Relaxed surfaces of Hf5Zr2N2 (C2/m)

Miller indices refer to the conventional cell with roughly a = 10.2 Å, b = 4.4 Å, c = 7.2 Å, beta = 98.1°. A slab's termination, or an adsorbate's site, needn't be the most stable one. Unless it was free, the lattice is the bulk crystal's, which may come from another functional.

A (401) slab (25 Hf, 10 N and 10 Zr atoms), relaxed in PBEsol:
45
Lattice="4.406 0 0 -2.203 15.8705 0 0 0 24.1643" pbc="T T F"
N 0 2.256 7.319
N 2.203 4.495 7.358
Hf 2.203 2.353 7.562
Hf 0 4.398 7.583
Zr 0 8.993 7.619
Hf 0 0.134 7.652
Hf 2.203 6.625 7.692
Hf 2.203 11.334 7.689
Zr 0 13.677 7.68
Hf 2.203 9.131 9.704
Zr 0 2.234 9.776
Hf 2.203 4.474 9.794
Zr 0 6.791 9.757
N 2.203 11.344 9.841
Hf 0 11.381 9.801
Hf 2.203 13.545 9.805
Hf 0 15.846 9.768
N 0 13.616 9.895
Hf 2.203 6.712 12.049
Hf 0 8.983 12.041
Zr 2.203 11.215 12.045
Zr 0 0.105 12.12
Hf 2.203 2.337 12.123
N 2.203 4.525 12.069
Hf 0 4.608 12.116
N 0 6.796 12.095
Hf 0 13.595 12.082
N 0 13.575 14.27
N 2.203 15.847 14.323
Zr 2.203 4.529 14.407
Hf 0 6.846 14.37
Zr 2.203 9.087 14.389
Hf 0 11.345 14.396
Hf 2.203 13.645 14.36
Hf 0 15.81 14.364
Hf 0 2.19 14.46
Zr 2.203 2.327 16.545
Hf 0 4.695 16.472
Hf 2.203 11.186 16.512
Zr 0 13.513 16.485
Hf 2.203 15.857 16.476
Hf 2.203 6.922 16.581
Hf 0 8.968 16.602
N 0 6.825 16.807
N 2.203 9.064 16.845

A (20-3) slab (25 Hf, 10 N and 10 Zr atoms), relaxed in PBEsol:
45
Lattice="4.406 0 0 2.203 15.9084 0 0 0 24.2279" pbc="T T F"
N 4.406 9.169 7.43
N 4.406 13.555 7.352
Zr 4.406 6.94 7.632
Hf 4.406 11.378 7.654
Hf 2.203 13.567 7.665
Zr 4.406 15.734 7.674
Hf 4.406 2.201 7.754
Hf 2.203 4.532 7.779
Hf 2.203 9.161 7.751
Zr 2.203 2.295 9.742
Hf 2.203 6.833 9.785
Hf 4.406 9.102 9.817
Hf 4.406 13.582 9.766
Hf 2.203 15.846 9.836
N 2.203 4.579 9.895
Hf 4.406 4.556 9.893
N 2.203 9.101 9.878
Zr 2.203 11.39 9.879
Hf 2.203 4.56 12.032
Hf 2.203 9.033 12.037
N 4.406 0.023 12.066
Hf 4.406 2.261 12.114
Zr 2.203 13.631 12.077
N 4.406 4.498 12.162
Zr 4.406 6.799 12.151
Hf 4.406 11.397 12.191
Hf 4.406 15.87 12.196
Zr 4.406 9.04 14.348
N 4.406 11.329 14.35
Hf 2.203 15.874 14.335
N 4.406 15.851 14.333
Hf 4.406 4.584 14.392
Hf 2.203 11.327 14.411
Hf 4.406 13.597 14.443
Zr 2.203 2.226 14.485
Hf 2.203 6.848 14.462
Hf 4.406 15.898 16.449
Hf 4.406 2.32 16.474
Hf 4.406 11.268 16.477
Zr 2.203 4.696 16.554
Hf 4.406 6.863 16.563
Hf 2.203 9.052 16.574
Zr 2.203 13.49 16.596
N 2.203 11.26 16.798
N 2.203 6.875 16.876

A (010) slab (25 Hf, 10 N and 10 Zr atoms), relaxed in PBEsol:
45
Lattice="7.1675 0 0 1.4332 10.0642 0 0 0 23.812" pbc="T T F"
N 6.485 2.094 7.323
N 2.115 7.971 7.323
Zr 5.76 4.217 7.528
Zr 2.84 5.848 7.528
Hf 4.425 1.434 7.628
Hf 1.369 2.794 7.614
Hf 7.232 7.271 7.614
Hf 4.176 8.63 7.628
Hf 0 0 7.676
Hf 3.546 3.608 9.601
Hf 0.717 5.032 9.599
Hf 5.055 6.456 9.601
Zr 2.184 0.744 9.683
Hf 6.478 2.202 9.71
N 1.438 2.907 9.741
N 7.163 7.157 9.741
Hf 2.122 7.862 9.71
Zr 6.417 9.32 9.683
Hf 0 0 11.906
Hf 4.377 1.429 11.906
N 6.457 2.138 11.906
Hf 1.341 2.904 11.906
Zr 5.628 4.261 11.906
Zr 2.973 5.803 11.906
Hf 7.26 7.16 11.906
N 2.143 7.926 11.906
Hf 4.223 8.635 11.906
Zr 2.184 0.744 14.129
Hf 6.478 2.202 14.102
N 1.438 2.907 14.071
N 7.163 7.157 14.071
Hf 2.122 7.862 14.102
Zr 6.417 9.32 14.129
Hf 3.546 3.608 14.211
Hf 0.717 5.032 14.213
Hf 5.055 6.456 14.211
Hf 0 0 16.136
Hf 4.425 1.434 16.184
Hf 1.369 2.794 16.198
Hf 7.232 7.271 16.198
Hf 4.176 8.63 16.184
Zr 5.76 4.217 16.284
Zr 2.84 5.848 16.284
N 6.485 2.094 16.489
N 2.115 7.971 16.489

A (31-1) slab (20 Hf, 8 N and 8 Zr atoms), relaxed in PBEsol:
36
Lattice="8.3376 0 0 -4.1086 7.342 0 0 0 25.3389" pbc="T T F"
N 3.166 5.879 8.663
Hf 0.093 0.202 8.81
Hf 2.98 1.002 8.808
Zr 6.112 2.176 8.826
Hf 1.194 6.315 8.808
Hf 3.805 3.997 8.857
Zr -1.689 5.317 8.913
Hf 0.674 3.176 8.983
N 1.311 1.46 10.124
N -0.484 6.738 10.11
Zr 3.21 5.951 11.17
Hf 4.911 0.777 11.263
Zr 2.522 2.887 11.358
Hf 5.585 3.805 11.417
Hf 0.126 5.019 11.355
Hf -2.239 7.112 11.362
Hf -0.439 1.739 11.467
N 6.103 2.106 12.687
N -4.014 7.305 12.652
Hf 6.637 0.33 13.871
Hf 4.842 5.606 13.921
Hf 4.328 2.299 13.977
Hf 1.963 4.392 13.984
Zr -0.433 6.524 13.981
Hf 1.286 1.292 14.075
Zr -1.121 3.46 14.169
N 4.886 0.609 15.214
N 2.572 2.673 15.228
Zr 3.778 4.094 16.426
Hf 1.415 6.235 16.356
Hf 3.217 1.067 16.531
Hf 6.105 1.867 16.529
Hf 0.895 3.096 16.531
Hf -1.716 5.414 16.482
Zr -4.023 7.235 16.512
N -1.078 3.532 16.676
